Relaxed crystal structures

Mg2Pt3Sn2 (R3m), relaxed in r2SCAN:
{"group": "R3m", "cell": {"a": 4.509, "c": 21.996}, "sites": [["Mg", "3a", 0, 0, 0], ["Mg", "3a", 0, 0, 0.4924], ["Pt", "3a", 0, 0, 0.1223], ["Pt", "3a", 0, 0, 0.6217], ["Pt", "3a", 0, 0, 0.8704], ["Sn", "3a", 0, 0, 0.2498], ["Sn", "3a", 0, 0, 0.7438]]}

Mg2Pt3Sn2 (P-4m2), relaxed in r2SCAN:
{"group": "P-4m2", "cell": {"a": 4.473, "c": 6.49}, "sites": [["Pt", "1a", 0, 0, 0], ["Pt", "1b", 0.5, 0.5, 0], ["Pt", "1c", 0.5, 0.5, 0.5], ["Mg", "2g", 0, 0.5, 0.2575], ["Sn", "2g", 0, 0.5, 0.7409]]}

Sc3Pd4Sn (Im-3m), relaxed in r2SCAN:
{"group": "Im-3m", "cell": {"a": 6.574}, "sites": [["Sn", "2a", 0, 0, 0], ["Sc", "6b", 0, 0.5, 0.5], ["Pd", "8c", 0.25, 0.25, 0.25]]}

PdSn (Pm-3m), relaxed in r2SCAN:
{"group": "Pm-3m", "cell": {"a": 3.338}, "sites": [["Sn", "1a", 0, 0, 0], ["Pd", "1b", 0.5, 0.5, 0.5]]}

BaPd2Sn (Pnma), no spin, relaxed in r2SCAN:
{"group": "Pnma", "cell": {"a": 7.953, "b": 7.055, "c": 6.946}, "sites": [["Ba", "4c", 0.0029, 0.25, 0.1598], ["Pd", "8d", 0.157, 0.0579, 0.5811], ["Sn", "4c", 0.3536, 0.25, 0.8431]]}
